Relaxed surfaces of LiS12Ti16C16Hf8 (R3m)

Miller indices refer to the conventional cell with roughly a = 6.5 Å, c = 58.5 Å. A slab's termination, or an adsorbate's site, needn't be the most stable one. Unless it was free, the lattice is the bulk crystal's, which may come from another functional.

A (0001) slab (32 C, 16 Hf, 2 Li, 24 S and 32 Ti atoms), relaxed in r2SCAN with the first 57 atoms held:
106
Lattice="6.4746 0 0 0 11.2143 0 0 0 34.8763" pbc="T T F"
Li 0 0.002 6.62
S 0 1.901 7.973
S 3.237 1.869 7.985
S 1.621 4.679 7.981
S 4.854 4.679 7.981
S 0 7.476 7.983
S 3.237 7.469 7.983
S 1.642 10.261 7.976
S 4.833 10.261 7.976
Ti 1.629 0.943 9.512
Ti 4.846 0.943 9.512
Ti 3.237 3.743 9.493
Ti 0 3.764 9.5
Ti 1.619 6.537 9.49
Ti 4.855 6.537 9.49
Ti 0 9.328 9.508
Ti 3.237 9.319 9.512
C 0 0 10.684
C 1.617 2.804 10.678
C 4.857 2.804 10.678
C 0 5.606 10.678
C 3.237 5.607 10.684
C 1.62 8.411 10.678
C 4.855 8.411 10.678
C 3.237 11.213 10.678
Hf 0 1.868 12.019
Hf 3.237 1.869 12.025
Hf 1.619 4.673 12.019
Hf 4.855 4.673 12.019
Hf 0 7.476 12.025
Hf 3.237 7.475 12.019
Hf 1.618 10.28 12.019
Hf 4.857 10.28 12.019
C 1.619 0.935 13.426
C 4.856 0.935 13.426
C 0 3.738 13.427
C 3.237 3.738 13.426
C 1.618 6.542 13.426
C 4.856 6.542 13.426
C 0 9.345 13.426
C 3.237 9.345 13.427
Ti 0 0 14.492
Ti 3.237 0 14.491
Ti 1.618 2.804 14.491
Ti 4.856 2.804 14.491
Ti 0 5.607 14.491
Ti 3.237 5.607 14.492
Ti 1.619 8.411 14.491
Ti 4.856 8.411 14.491
S 0 1.869 16.196
S 3.237 1.869 16.195
S 1.618 4.672 16.196
S 4.856 4.672 16.196
S 0 7.476 16.195
S 3.237 7.477 16.196
S 1.619 10.28 16.196
S 4.856 10.28 16.196
Ti 0 -0.001 17.901
Ti 1.618 2.805 17.901
Ti 4.857 2.805 17.901
Ti 0 5.608 17.898
Ti 3.237 5.608 17.897
Ti 1.619 8.41 17.898
Ti 4.856 8.41 17.898
Ti 3.237 11.213 17.901
C 1.618 0.934 18.966
C 4.856 0.934 18.966
C 0 3.737 18.965
C 3.237 3.737 18.967
C 1.618 6.542 18.966
C 4.856 6.542 18.966
C 0 9.346 18.965
C 3.237 9.346 18.967
Hf 0 1.866 20.375
Hf 3.237 1.869 20.369
Hf 1.621 4.676 20.37
Hf 4.854 4.676 20.37
Hf 0 7.476 20.371
Hf 3.237 7.477 20.37
Hf 1.618 10.277 20.374
Hf 4.856 10.277 20.374
C 0 0 21.715
C 3.237 0.001 21.713
C 1.617 2.805 21.715
C 4.857 2.805 21.715
C 0 5.605 21.712
C 3.237 5.606 21.717
C 1.618 8.409 21.71
C 4.857 8.409 21.71
Ti 1.633 0.921 22.894
Ti 4.842 0.921 22.894
Ti 0 3.74 22.86
Ti 3.237 3.721 22.881
Ti 1.619 6.562 22.891
Ti 4.856 6.562 22.891
Ti 0 9.346 22.903
Ti 3.237 9.344 22.902
S 0 1.85 24.42
S 3.237 1.867 24.412
S 1.632 4.681 24.417
S 4.843 4.681 24.417
S 0 7.479 24.411
S 3.237 7.483 24.408
S 1.621 10.278 24.411
S 4.854 10.278 24.411
Li 0 3.735 25.84

A (0001) slab with H added as an adsorbate (32 C, 1 H, 16 Hf, 2 Li, 24 S and 32 Ti atoms), relaxed in r2SCAN with the first 57 atoms held:
107
Lattice="6.4746 0 0 0 11.2143 0 0 0 34.8763" pbc="T T F"
Li 0 0.002 6.62
S 0 1.901 7.973
S 3.237 1.869 7.985
S 1.621 4.679 7.981
S 4.854 4.679 7.981
S 0 7.476 7.983
S 3.237 7.469 7.983
S 1.642 10.261 7.976
S 4.833 10.261 7.976
Ti 1.629 0.943 9.512
Ti 4.846 0.943 9.512
Ti 3.237 3.743 9.493
Ti 0 3.764 9.5
Ti 1.619 6.537 9.49
Ti 4.855 6.537 9.49
Ti 0 9.328 9.508
Ti 3.237 9.319 9.512
C 0 0 10.684
C 1.617 2.804 10.678
C 4.857 2.804 10.678
C 0 5.606 10.678
C 3.237 5.607 10.684
C 1.62 8.411 10.678
C 4.855 8.411 10.678
C 3.237 11.213 10.678
Hf 0 1.868 12.019
Hf 3.237 1.869 12.025
Hf 1.619 4.673 12.019
Hf 4.855 4.673 12.019
Hf 0 7.476 12.025
Hf 3.237 7.475 12.019
Hf 1.618 10.28 12.019
Hf 4.857 10.28 12.019
C 1.619 0.935 13.426
C 4.856 0.935 13.426
C 0 3.738 13.427
C 3.237 3.738 13.426
C 1.618 6.542 13.426
C 4.856 6.542 13.426
C 0 9.345 13.426
C 3.237 9.345 13.427
Ti 0 0 14.492
Ti 3.237 0 14.491
Ti 1.618 2.804 14.491
Ti 4.856 2.804 14.491
Ti 0 5.607 14.491
Ti 3.237 5.607 14.492
Ti 1.619 8.411 14.491
Ti 4.856 8.411 14.491
S 0 1.869 16.196
S 3.237 1.869 16.195
S 1.618 4.672 16.196
S 4.856 4.672 16.196
S 0 7.476 16.195
S 3.237 7.477 16.196
S 1.619 10.28 16.196
S 4.856 10.28 16.196
Ti 1.618 2.805 17.899
Ti 4.857 2.803 17.898
Ti 0 5.607 17.898
Ti 3.237 5.607 17.897
Ti 1.619 8.414 17.903
Ti 4.856 8.41 17.898
Ti 0.002 11.213 17.903
Ti 3.235 11.212 17.902
C 1.618 0.933 18.963
C 4.856 0.935 18.964
C 0 3.737 18.96
C 3.237 3.737 18.961
C 1.619 6.542 18.958
C 4.856 6.541 18.962
C 0.002 9.348 18.964
C 3.235 9.347 18.966
Hf 3.241 1.872 20.356
Hf 6.471 1.869 20.361
Hf 1.62 4.677 20.362
Hf 4.854 4.675 20.361
Hf 0.002 7.472 20.357
Hf 3.236 7.472 20.357
Hf 1.618 10.281 20.389
Hf 4.856 10.284 20.357
C 0 0.004 21.725
C 3.237 0.005 21.722
C 1.618 2.812 21.713
C 4.857 2.808 21.712
C 3.238 5.604 21.714
C 6.474 5.603 21.709
C 1.617 8.409 21.719
C 4.856 8.404 21.707
Ti 4.843 0.926 22.871
Ti 1.633 1.011 22.856
Ti 3.241 3.732 22.871
Ti 6.47 3.75 22.85
Ti 4.855 6.542 22.88
Ti 1.619 6.558 22.877
Ti 3.296 9.3 22.861
Ti 6.415 9.303 22.863
S 1.621 10.277 24.328
S 3.238 1.875 24.407
S 6.472 1.857 24.416
S 1.633 4.689 24.413
S 4.84 4.684 24.417
S 3.24 7.48 24.403
S 6.471 7.474 24.406
S 4.853 10.27 24.403
H 1.634 10.26 25.669
Li 0.005 3.753 25.808

A (0001) slab with H added as an adsorbate (32 C, 1 H, 16 Hf, 2 Li, 24 S and 32 Ti atoms), relaxed in r2SCAN with the first 57 atoms held:
107
Lattice="6.4746 0 0 0 11.2143 0 0 0 34.8763" pbc="T T F"
Li 0 0.002 6.62
S 0 1.901 7.973
S 3.237 1.869 7.985
S 1.621 4.679 7.981
S 4.854 4.679 7.981
S 0 7.476 7.983
S 3.237 7.469 7.983
S 1.642 10.261 7.976
S 4.833 10.261 7.976
Ti 1.629 0.943 9.512
Ti 4.846 0.943 9.512
Ti 3.237 3.743 9.493
Ti 0 3.764 9.5
Ti 1.619 6.537 9.49
Ti 4.855 6.537 9.49
Ti 0 9.328 9.508
Ti 3.237 9.319 9.512
C 0 0 10.684
C 1.617 2.804 10.678
C 4.857 2.804 10.678
C 0 5.606 10.678
C 3.237 5.607 10.684
C 1.62 8.411 10.678
C 4.855 8.411 10.678
C 3.237 11.213 10.678
Hf 0 1.868 12.019
Hf 3.237 1.869 12.025
Hf 1.619 4.673 12.019
Hf 4.855 4.673 12.019
Hf 0 7.476 12.025
Hf 3.237 7.475 12.019
Hf 1.618 10.28 12.019
Hf 4.857 10.28 12.019
C 1.619 0.935 13.426
C 4.856 0.935 13.426
C 0 3.738 13.427
C 3.237 3.738 13.426
C 1.618 6.542 13.426
C 4.856 6.542 13.426
C 0 9.345 13.426
C 3.237 9.345 13.427
Ti 0 0 14.492
Ti 3.237 0 14.491
Ti 1.618 2.804 14.491
Ti 4.856 2.804 14.491
Ti 0 5.607 14.491
Ti 3.237 5.607 14.492
Ti 1.619 8.411 14.491
Ti 4.856 8.411 14.491
S 0 1.869 16.196
S 3.237 1.869 16.195
S 1.618 4.672 16.196
S 4.856 4.672 16.196
S 0 7.476 16.195
S 3.237 7.477 16.196
S 1.619 10.28 16.196
S 4.856 10.28 16.196
Ti 0 0 17.899
Ti 1.617 2.804 17.901
Ti 4.857 2.804 17.901
Ti 0 5.609 17.904
Ti 3.237 5.607 17.9
Ti 1.617 8.409 17.899
Ti 4.857 8.409 17.899
Ti 3.237 11.213 17.896
C 1.617 0.935 18.961
C 4.857 0.935 18.961
C 0 3.739 18.963
C 3.237 3.74 18.965
C 1.618 6.541 18.965
C 4.857 6.541 18.965
C 0 9.345 18.959
C 3.237 9.345 18.964
Hf 0 1.865 20.365
Hf 3.237 1.868 20.359
Hf 1.619 4.674 20.362
Hf 4.856 4.674 20.362
Hf 0 7.477 20.378
Hf 3.237 7.483 20.355
Hf 1.624 10.279 20.357
Hf 4.851 10.279 20.357
C 3.237 0.003 21.708
C 1.617 2.802 21.711
C 4.857 2.802 21.711
C 0 5.614 21.725
C 3.237 5.616 21.724
C 1.614 8.411 21.72
C 4.861 8.411 21.72
C 0 11.201 21.716
Ti 0 9.409 22.844
Ti 1.638 0.933 22.88
Ti 4.836 0.933 22.88
Ti 0 3.74 22.852
Ti 3.237 3.706 22.867
Ti 1.663 6.547 22.864
Ti 4.812 6.547 22.864
Ti 3.237 9.343 22.882
S 0 1.853 24.411
S 3.237 1.868 24.407
S 1.643 4.671 24.407
S 4.832 4.671 24.407
S 3.237 7.483 24.405
S 1.622 10.29 24.402
S 4.852 10.29 24.402
S 0 7.303 24.57
H 0 8.638 24.881
Li 0 3.733 25.817

A (0001) slab with OH added as an adsorbate (32 C, 1 H, 16 Hf, 2 Li, 1 O, 24 S and 32 Ti atoms), relaxed in r2SCAN with the first 57 atoms held:
108
Lattice="6.4746 0 0 0 11.2143 0 0 0 34.8763" pbc="T T F"
Li 0 3.735 6.541
S 0 1.85 7.959
S 3.237 1.867 7.967
S 1.631 4.681 7.962
S 4.843 4.681 7.962
S 0 7.479 7.966
S 3.237 7.483 7.968
S 1.621 10.279 7.966
S 4.854 10.279 7.966
Ti 1.632 0.92 9.484
Ti 4.842 0.92 9.484
Ti 0 3.74 9.518
Ti 3.237 3.72 9.497
Ti 1.619 6.563 9.487
Ti 4.856 6.563 9.487
Ti 0 9.348 9.475
Ti 3.237 9.344 9.476
C 0 0 10.66
C 3.237 0 10.666
C 1.619 2.804 10.666
C 4.856 2.804 10.666
C 0 5.607 10.666
C 3.237 5.607 10.66
C 1.619 8.411 10.666
C 4.856 8.411 10.666
Hf 0 1.868 12.005
Hf 3.237 1.869 12.009
Hf 1.62 4.673 12.005
Hf 4.855 4.673 12.005
Hf 0 7.476 12.009
Hf 3.237 7.475 12.005
Hf 1.618 10.28 12.005
Hf 4.857 10.28 12.005
C 1.618 0.934 13.412
C 4.856 0.934 13.412
C 0 3.738 13.411
C 3.237 3.738 13.412
C 1.619 6.542 13.412
C 4.856 6.542 13.412
C 0 9.345 13.412
C 3.237 9.345 13.411
Ti 0 0 14.477
Ti 3.237 -0.001 14.477
Ti 1.618 2.804 14.477
Ti 4.857 2.804 14.477
Ti 0 5.606 14.477
Ti 3.237 5.607 14.477
Ti 1.62 8.411 14.477
Ti 4.855 8.411 14.477
S 0 1.869 16.181
S 3.237 1.869 16.181
S 1.618 4.672 16.181
S 4.856 4.672 16.181
S 0 7.476 16.181
S 3.237 7.477 16.181
S 1.619 10.28 16.181
S 4.856 10.28 16.181
Ti 0 0.002 17.885
Ti 1.617 2.803 17.883
Ti 4.858 2.803 17.883
Ti 0 5.612 17.888
Ti 3.237 5.606 17.883
Ti 1.615 8.41 17.889
Ti 4.859 8.41 17.889
Ti 3.237 11.212 17.884
C 1.619 0.935 18.948
C 4.856 0.935 18.948
C 0 3.737 18.942
C 3.237 3.735 18.947
C 1.616 6.544 18.948
C 4.859 6.544 18.948
C 0 9.345 18.949
C 3.237 9.347 18.949
Hf 3.237 1.871 20.347
Hf 1.618 4.666 20.343
Hf 4.857 4.666 20.343
Hf 3.237 7.479 20.336
Hf 1.621 10.285 20.348
Hf 4.853 10.285 20.348
Hf 0 1.871 20.354
Hf 0 7.477 20.372
C 0 0.012 21.704
C 3.237 0.005 21.701
C 1.619 2.802 21.7
C 4.856 2.802 21.7
C 0 5.597 21.696
C 3.237 5.594 21.685
C 1.623 8.418 21.702
C 4.852 8.418 21.702
Ti 1.681 6.496 22.838
Ti 4.794 6.496 22.838
Ti 3.237 9.324 22.839
Ti 0 9.422 22.841
Ti 1.632 0.954 22.864
Ti 4.843 0.954 22.864
Ti 3.237 3.729 22.876
Ti 0 3.758 22.861
S 0 7.469 24.254
S 0 1.914 24.407
S 3.237 1.876 24.4
S 1.616 4.688 24.398
S 4.858 4.688 24.398
S 3.237 7.463 24.381
S 1.644 10.261 24.402
S 4.83 10.261 24.402
Li 0 0.01 25.736
O 0 7.467 25.892
H 0 6.53 26.153

A (0001) slab with OH added as an adsorbate (32 C, 1 H, 16 Hf, 2 Li, 1 O, 24 S and 32 Ti atoms), relaxed in r2SCAN with the first 57 atoms held:
108
Lattice="6.4746 0 0 0 11.2143 0 0 0 34.8763" pbc="T T F"
Li 0 0.002 6.62
S 0 1.901 7.973
S 3.237 1.869 7.985
S 1.621 4.679 7.981
S 4.854 4.679 7.981
S 0 7.476 7.983
S 3.237 7.469 7.983
S 1.642 10.261 7.976
S 4.833 10.261 7.976
Ti 1.629 0.943 9.512
Ti 4.846 0.943 9.512
Ti 3.237 3.743 9.493
Ti 0 3.764 9.5
Ti 1.619 6.537 9.49
Ti 4.855 6.537 9.49
Ti 0 9.328 9.508
Ti 3.237 9.319 9.512
C 0 0 10.684
C 1.617 2.804 10.678
C 4.857 2.804 10.678
C 0 5.606 10.678
C 3.237 5.607 10.684
C 1.62 8.411 10.678
C 4.855 8.411 10.678
C 3.237 11.213 10.678
Hf 0 1.868 12.019
Hf 3.237 1.869 12.025
Hf 1.619 4.673 12.019
Hf 4.855 4.673 12.019
Hf 0 7.476 12.025
Hf 3.237 7.475 12.019
Hf 1.618 10.28 12.019
Hf 4.857 10.28 12.019
C 1.619 0.935 13.426
C 4.856 0.935 13.426
C 0 3.738 13.427
C 3.237 3.738 13.426
C 1.618 6.542 13.426
C 4.856 6.542 13.426
C 0 9.345 13.426
C 3.237 9.345 13.427
Ti 0 0 14.492
Ti 3.237 0 14.491
Ti 1.618 2.804 14.491
Ti 4.856 2.804 14.491
Ti 0 5.607 14.491
Ti 3.237 5.607 14.492
Ti 1.619 8.411 14.491
Ti 4.856 8.411 14.491
S 0 1.869 16.196
S 3.237 1.869 16.195
S 1.618 4.672 16.196
S 4.856 4.672 16.196
S 0 7.476 16.195
S 3.237 7.477 16.196
S 1.619 10.28 16.196
S 4.856 10.28 16.196
Ti 0 0.005 17.904
Ti 1.615 2.803 17.904
Ti 4.859 2.803 17.903
Ti 0 5.608 17.898
Ti 3.237 5.605 17.898
Ti 1.618 8.41 17.898
Ti 4.857 8.411 17.898
Ti 3.238 11.213 17.9
C 1.616 0.936 18.965
C 4.86 0.936 18.965
C 0 3.736 18.965
C 3.237 3.74 18.962
C 1.62 6.542 18.963
C 4.855 6.543 18.961
C 0 9.344 18.955
C 3.238 9.342 18.962
Hf 0.001 1.87 20.389
Hf 3.238 1.874 20.354
Hf 1.622 4.68 20.362
Hf 4.852 4.68 20.361
Hf 0.001 7.479 20.364
Hf 3.238 7.476 20.363
Hf 1.617 10.272 20.36
Hf 4.859 10.272 20.363
C 1.624 2.81 21.723
C 4.848 2.814 21.712
C 0 5.621 21.709
C 3.237 5.609 21.716
C 1.621 8.408 21.713
C 4.857 8.409 21.714
C 0.003 11.203 21.717
C 3.237 11.2 21.702
Ti 4.793 0.883 22.847
Ti 6.472 3.827 22.835
Ti 1.696 0.869 22.859
Ti 3.236 3.726 22.857
Ti 1.622 6.573 22.886
Ti 4.853 6.574 22.884
Ti 0.005 9.342 22.891
Ti 3.238 9.325 22.896
S 6.47 1.858 24.234
S 3.249 1.861 24.406
S 1.633 4.677 24.421
S 4.842 4.68 24.415
S 0.002 7.484 24.413
S 3.239 7.485 24.416
S 1.624 10.279 24.414
S 4.866 10.29 24.42
O 6.364 1.957 25.92
Li 6.453 3.918 25.956
H 5.71 1.283 26.173

A (0001) slab with OH added as an adsorbate (32 C, 1 H, 16 Hf, 2 Li, 1 O, 24 S and 32 Ti atoms), relaxed in r2SCAN with the first 57 atoms held:
108
Lattice="6.4746 0 0 0 11.2143 0 0 0 34.8763" pbc="T T F"
Li 0 0.002 6.62
S 0 1.901 7.973
S 3.237 1.869 7.985
S 1.621 4.679 7.981
S 4.854 4.679 7.981
S 0 7.476 7.983
S 3.237 7.469 7.983
S 1.642 10.261 7.976
S 4.833 10.261 7.976
Ti 1.629 0.943 9.512
Ti 4.846 0.943 9.512
Ti 3.237 3.743 9.493
Ti 0 3.764 9.5
Ti 1.619 6.537 9.49
Ti 4.855 6.537 9.49
Ti 0 9.328 9.508
Ti 3.237 9.319 9.512
C 0 0 10.684
C 1.617 2.804 10.678
C 4.857 2.804 10.678
C 0 5.606 10.678
C 3.237 5.607 10.684
C 1.62 8.411 10.678
C 4.855 8.411 10.678
C 3.237 11.213 10.678
Hf 0 1.868 12.019
Hf 3.237 1.869 12.025
Hf 1.619 4.673 12.019
Hf 4.855 4.673 12.019
Hf 0 7.476 12.025
Hf 3.237 7.475 12.019
Hf 1.618 10.28 12.019
Hf 4.857 10.28 12.019
C 1.619 0.935 13.426
C 4.856 0.935 13.426
C 0 3.738 13.427
C 3.237 3.738 13.426
C 1.618 6.542 13.426
C 4.856 6.542 13.426
C 0 9.345 13.426
C 3.237 9.345 13.427
Ti 0 0 14.492
Ti 3.237 0 14.491
Ti 1.618 2.804 14.491
Ti 4.856 2.804 14.491
Ti 0 5.607 14.491
Ti 3.237 5.607 14.492
Ti 1.619 8.411 14.491
Ti 4.856 8.411 14.491
S 0 1.869 16.196
S 3.237 1.869 16.195
S 1.618 4.672 16.196
S 4.856 4.672 16.196
S 0 7.476 16.195
S 3.237 7.477 16.196
S 1.619 10.28 16.196
S 4.856 10.28 16.196
Ti 0 0 17.91
Ti 1.617 2.795 17.904
Ti 4.858 2.795 17.904
Ti 0 5.603 17.899
Ti 3.237 5.603 17.899
Ti 1.618 8.418 17.9
Ti 4.857 8.418 17.9
Ti 3.237 11.21 17.909
C 1.618 6.538 18.947
C 4.856 6.538 18.947
C 1.617 0.934 18.968
C 4.857 0.934 18.968
C 0 3.731 18.958
C 3.237 3.734 18.955
C 0 9.349 18.962
C 3.237 9.351 18.96
Hf 1.62 4.666 20.346
Hf 4.855 4.666 20.346
Hf 0 7.467 20.326
Hf 3.237 7.472 20.331
Hf 0 1.865 20.367
Hf 3.237 1.869 20.353
Hf 1.614 10.291 20.369
Hf 4.861 10.291 20.369
C 1.617 2.811 21.72
C 4.857 2.811 21.72
C 0 5.614 21.712
C 3.237 5.604 21.696
C 1.623 8.411 21.702
C 4.852 8.411 21.702
C 3.237 11.203 21.75
C 0 11.203 21.769
Ti 0 3.756 22.84
Ti 1.617 6.523 22.825
Ti 4.858 6.523 22.825
Ti 0 9.211 22.806
Ti 3.237 9.311 22.793
Ti 1.641 1.011 22.857
Ti 4.833 1.011 22.857
Ti 3.237 3.752 22.859
O 3.237 7.469 23.864
S 0 1.902 24.417
S 3.237 1.91 24.412
S 1.651 4.743 24.417
S 4.823 4.743 24.417
S 0 7.457 24.393
S 1.566 10.332 24.491
S 4.908 10.332 24.491
H 3.237 7.483 24.828
S 3.237 9.894 25.648
Li 0 3.803 25.782
